Relaxed structures: P4/nmm InBi(102) on P63/mmc Ru(10-11)

2 cells of InBi(102) on 8 of Ru(10-11), with [010] along [10-1-2]; the film is strained by +0.0% and −2.0% in the plane and +1.2% along its normal. The learned potential PET-MAD placed the film on the substrate, for up to three pairs of terminations. DFT then relaxed up to 6 Å on each side of the interface, with the rest of the substrate held and the rest of the film rigid, and the same atoms of each slab alone.

The interface (24 Bi, 24 In and 96 Ru atoms), relaxed in r2SCAN+rVV10:
144
Lattice="0 9.7305 0 -10.7966 0 0 0 0 38.4" pbc="T T F"
Ru -8.099 4.692 6.711
Ru -5.4 4.692 6.711
Ru -2.7 4.692 6.711
Ru -0.001 4.692 6.711
Ru -9.448 9.557 6.711
Ru -6.749 9.557 6.711
Ru -4.05 9.557 6.711
Ru -1.351 9.557 6.711
Ru -9.447 2.472 6.995
Ru -6.748 2.472 6.995
Ru -4.049 2.472 6.995
Ru -1.35 2.472 6.995
Ru -8.098 7.337 6.995
Ru -5.398 7.337 6.995
Ru -2.699 7.337 6.995
Ru 0 7.337 6.995
Ru -8.1 0.918 8.667
Ru -5.4 0.918 8.667
Ru -2.701 0.918 8.667
Ru -0.002 0.918 8.667
Ru -9.449 5.783 8.667
Ru -6.75 5.783 8.667
Ru -4.051 5.783 8.667
Ru -1.352 5.783 8.667
Ru -8.098 3.544 8.971
Ru -5.399 3.544 8.971
Ru -2.7 3.544 8.971
Ru 0 3.544 8.971
Ru -9.447 8.409 8.971
Ru -6.748 8.409 8.971
Ru -4.049 8.409 8.971
Ru -1.35 8.409 8.971
Ru -9.448 2.057 10.721
Ru -6.749 2.057 10.721
Ru -4.049 2.057 10.721
Ru -1.35 2.057 10.721
Ru -8.098 6.922 10.721
Ru -5.399 6.922 10.721
Ru -2.7 6.922 10.721
Ru -0.001 6.922 10.721
Ru -9.448 4.677 11.057
Ru -6.748 4.677 11.057
Ru -4.049 4.677 11.057
Ru -1.35 4.677 11.057
Ru -8.098 9.542 11.057
Ru -5.399 9.542 11.057
Ru -2.7 9.542 11.057
Ru 0 9.542 11.057
Ru -8.097 3.188 12.742
Ru -6.749 8.052 12.747
Ru -5.399 3.186 12.76
Ru -2.705 3.191 12.755
Ru -0.002 3.193 12.758
Ru -9.451 8.049 12.753
Ru -4.052 8.06 12.761
Ru -1.348 8.055 12.753
Ru -9.455 0.945 13.09
Ru -6.748 0.945 13.085
Ru -4.052 0.948 13.095
Ru -1.359 0.951 13.092
Ru -8.097 5.81 13.086
Ru -5.393 5.809 13.095
Ru -2.697 5.814 13.096
Ru -0.005 5.812 13.093
Ru -9.441 4.347 14.788
Ru -6.755 4.359 14.803
Ru -4.041 4.364 14.82
Ru -1.354 4.365 14.803
Ru -8.093 9.222 14.793
Ru -5.407 9.194 14.803
Ru -2.714 9.227 14.806
Ru -0.008 9.23 14.803
Ru -8.109 2.067 15.145
Ru -5.399 2.077 15.185
Ru -2.692 2.091 15.173
Ru -0.02 2.089 15.181
Ru -9.447 6.944 15.173
Ru -6.744 6.938 15.161
Ru -4.036 6.951 15.191
Ru -1.363 6.965 15.166
Ru -9.439 0.541 16.842
Ru -4.084 0.52 16.83
Ru -6.744 0.554 16.816
Ru -10.773 5.388 16.811
Ru -8.106 5.427 16.825
Ru -1.373 0.541 16.854
Ru -5.409 5.402 16.863
Ru -2.694 5.413 16.868
Ru -9.423 3.178 17.106
Ru -6.745 3.193 17.065
Ru -4.072 3.194 17.128
Ru -1.392 3.211 17.124
Ru -5.428 8.022 17.149
Ru -10.775 8.063 17.099
Ru -8.112 8.064 17.075
Ru -2.667 8.074 17.134
Bi -0.005 1.75 19.04
Bi -1.01 6.503 19.03
Bi -3.037 1.598 19.117
In -7.845 1.803 19.107
In -7.111 6.64 19.155
Bi -4.024 6.698 19.18
In -9.273 4.696 19.309
Bi -5.493 3.878 19.435
In -9.374 8.689 19.407
Bi -5.665 9.579 19.371
In -2.804 3.953 21.71
In -2.704 9.101 21.721
In -0.657 1.784 22.076
In -1.07 6.485 22.073
Bi -9.746 4.325 22.204
Bi -9.955 8.863 22.277
Bi -7.088 6.56 22.624
Bi -7.243 1.684 22.699
In -4.075 6.537 23.223
In -4.24 1.663 23.292
In -6.369 4.112 24.486
In -6.369 8.977 24.486
Bi -3.357 4.112 25.025
Bi -3.357 8.978 25.025
Bi -0.647 1.681 25.11
Bi -0.647 6.546 25.11
In -8.431 1.679 25.648
In -8.431 6.544 25.648
In -10.571 4.112 26.741
In -10.571 8.978 26.741
Bi -4.809 1.671 27.312
Bi -4.809 6.537 27.312
Bi -7.591 4.115 27.382
Bi -7.591 8.98 27.382
In -1.795 1.682 27.945
In -1.795 6.547 27.945
In -3.869 4.108 28.951
In -3.869 8.974 28.951
Bi -0.909 4.117 29.551
Bi -0.909 8.982 29.551
Bi -8.9 1.681 29.685
Bi -8.9 6.546 29.685
In -5.897 1.69 30.145
In -5.897 6.555 30.145
In -8.027 4.115 31.164
In -8.027 8.98 31.164
Bi -5.069 4.126 31.751
Bi -5.069 8.992 31.751

The strained slab of P4/nmm InBi(102) alone (24 Bi and 24 In atoms), relaxed in r2SCAN+rVV10:
48
Lattice="0 9.7305 0 -10.7966 0 0 0 0 26.88" pbc="T T F"
Bi -9.831 1.676 6.665
Bi -9.831 6.541 6.665
In -6.943 1.674 7.4
In -6.943 6.539 7.4
In -8.979 4.108 8.316
In -8.979 8.973 8.316
Bi -5.902 4.106 8.731
Bi -5.902 8.972 8.731
Bi -3.112 1.678 8.873
Bi -3.112 6.543 8.873
In -0.162 1.672 9.501
In -0.162 6.537 9.501
In -2.263 4.108 10.564
In -2.263 8.973 10.564
Bi -7.306 1.673 11.164
Bi -10.065 4.102 11.173
Bi -7.306 6.539 11.164
Bi -10.065 8.967 11.173
In -4.283 1.673 11.676
In -4.283 6.538 11.676
In -6.479 4.105 12.871
In -6.479 8.97 12.871
Bi -3.467 4.105 13.41
Bi -3.467 8.971 13.41
Bi -0.757 1.674 13.495
Bi -0.757 6.539 13.495
In -8.541 1.672 14.032
In -8.541 6.537 14.032
In -10.681 4.105 15.126
In -10.681 8.97 15.126
Bi -4.918 1.664 15.696
Bi -4.918 6.529 15.696
Bi -7.701 4.108 15.767
Bi -7.701 8.973 15.767
In -1.905 1.675 16.329
In -1.905 6.54 16.329
In -3.978 4.101 17.336
In -3.978 8.966 17.336
Bi -1.018 4.11 17.936
Bi -1.018 8.975 17.936
Bi -9.01 1.674 18.07
Bi -9.01 6.539 18.07
In -6.007 1.682 18.53
In -6.007 6.548 18.53
In -8.137 4.108 19.548
In -8.137 8.973 19.548
Bi -5.179 4.119 20.136
Bi -5.179 8.984 20.136
